Relaxed point defects in BaIrIn6 (P4/mmm)

Each is one defect in a periodic cell, named by the atoms that it adds and removes. Nearby atoms may have rearranged, and its site needn't be the most stable one. Unless it was free, the lattice is the bulk crystal's, which may come from another functional.

One Ba vacancy (Ba5In36Ir6), relaxed in r2SCAN:
47
Lattice="-4.7128 9.4257 0 -4.7128 4.7128 -9.4506 -9.4257 -9.4257 0" pbc="T T T"
Ba -14.169 0.014 -9.412
Ba -14.156 4.717 -9.439
In -11.888 -2.457 -8.065
In -16.622 2.485 -8.057
In -11.779 2.383 -8.046
In -6.971 2.457 -8.031
In -7.015 6.977 -8.034
In -11.774 7.059 -8.029
In -9.456 -2.364 -6.257
In -11.771 -0.018 -6.312
In -7.053 0.018 -6.268
In -14.178 2.394 -6.289
In -7.102 9.436 -6.314
In -14.156 -2.43 -6.202
In -9.399 2.384 -6.227
In -11.771 4.717 -6.171
In -9.409 7.045 -6.195
In -11.814 -4.701 -6.13
In -4.717 2.38 -6.139
In -7.043 4.71 -6.116
Ir -14.149 0.013 -4.859
Ir -9.422 0.005 -4.79
Ir -9.426 -4.696 -4.718
Ir -9.429 4.708 -4.66
Ir -9.425 9.409 -4.733
Ir -4.702 4.7 -4.592
In -9.442 -2.332 -3.256
In -11.809 0.003 -3.335
In -7.08 -0.004 -3.28
In -14.134 2.333 -3.312
In -7.037 9.414 -3.32
In -9.452 2.329 -3.223
In -4.673 2.319 -3.162
In -11.799 4.694 -3.183
In -9.396 7.077 -3.193
In -4.696 7.143 -3.249
In -11.749 -4.723 -3.136
In -7.08 4.73 -3.138
In -11.836 -2.264 -1.416
In -7.077 -2.347 -1.421
In -2.229 2.228 -1.393
In -11.88 2.256 -1.42
In -7.073 2.329 -1.404
In -6.964 7.17 -1.386
Ba -4.713 -4.713 0
Ba -4.695 -0.004 -0.011
Ba -4.682 4.699 -0.039

One Ir vacancy (Ba6In36Ir5), relaxed in r2SCAN:
47
Lattice="-4.7128 9.4257 0 -4.7128 4.7128 -9.4506 -9.4257 -9.4257 0" pbc="T T T"
Ba -14.128 0.021 -9.437
Ba -9.439 0 -9.394
Ba -4.717 4.735 -9.413
In -11.775 7.084 -8.052
In -11.777 -2.355 -8.017
In -7.058 2.348 -8.028
In -16.516 2.362 -8.027
In -11.785 2.37 -8.044
In -7.084 7.077 -8.03
In -11.733 -4.711 -6.229
In -9.404 -2.367 -6.216
In -14.146 -2.346 -6.232
In -11.774 0.01 -6.219
In -7.067 -0.004 -6.211
In -14.131 2.343 -6.214
In -4.722 2.324 -6.215
In -9.434 2.353 -6.221
In -11.786 4.724 -6.211
In -7.101 4.719 -6.232
In -9.441 7.091 -6.207
In -7.075 9.431 -6.216
Ir -9.438 -4.721 -4.716
Ir -14.14 -0.026 -4.742
Ir -9.426 0 -4.725
Ir -4.711 0.026 -4.709
Ir -9.414 4.721 -4.735
In -11.75 -4.719 -3.218
In -9.418 -2.353 -3.229
In -11.784 0.004 -3.239
In -7.078 -0.01 -3.231
In -14.123 2.335 -3.244
In -4.706 2.346 -3.219
In -9.447 2.367 -3.235
In -11.778 4.701 -3.239
In -7.118 4.711 -3.222
In -9.433 7.083 -3.236
In -4.704 7.102 -3.235
In -7.064 9.42 -3.234
In -7.066 -2.37 -1.407
In -11.794 -2.348 -1.422
In -11.789 2.341 -1.399
In -2.342 2.348 -1.421
In -7.074 2.355 -1.433
In -7.049 7.064 -1.424
Ba -9.412 0 -0.057
Ba -4.723 -0.021 -0.014
Ba -4.709 4.691 -0.038

One In vacancy (Ba6In35Ir6), relaxed in r2SCAN:
47
Lattice="-4.7128 9.4257 0 -4.7128 4.7128 -9.4506 -9.4257 -9.4257 0" pbc="T T T"
Ba -14.123 -4.688 -9.43
Ba -14.127 -0.013 -9.439
Ba -14.165 4.733 -9.433
Ba -9.423 9.423 -9.44
In -16.5 2.401 -8.057
In -11.788 2.321 -8.041
In -7.079 2.368 -8.05
In -11.822 7.07 -8.036
In -7.031 7.089 -8.039
In -11.783 -4.602 -6.287
In -9.554 -2.356 -6.282
In -14.007 -2.349 -6.294
In -11.788 -0.108 -6.277
In -7.061 0 -6.228
In -4.706 2.338 -6.234
In -14.153 2.362 -6.228
In -9.44 2.371 -6.219
In -11.772 4.709 -6.218
In -7.084 4.727 -6.23
In -9.425 7.07 -6.212
In -7.091 9.439 -6.222
Ir -14.131 -0.007 -4.773
Ir -9.448 -0.01 -4.78
Ir -14.156 4.734 -4.771
Ir -4.697 4.727 -4.786
Ir -4.724 0.003 -4.705
Ir -9.426 4.712 -4.717
In -11.778 -4.724 -3.27
In -9.42 -2.346 -3.268
In -4.715 2.384 -3.255
In -7.052 4.709 -3.253
In -4.713 7.07 -3.278
In -7.115 0.007 -3.25
In -11.788 0.056 -3.244
In -9.496 2.343 -3.227
In -14.087 2.359 -3.245
In -11.811 4.668 -3.223
In -9.444 7.066 -3.224
In -7.043 9.427 -3.245
In -11.785 -2.353 -1.444
In -7.09 -2.354 -1.416
In -7.086 2.358 -1.43
In -2.342 2.355 -1.432
In -7.06 7.055 -1.421
In -11.797 2.353 -1.245
Ba -4.75 -4.738 -0.001
Ba -4.72 0.003 -0.025
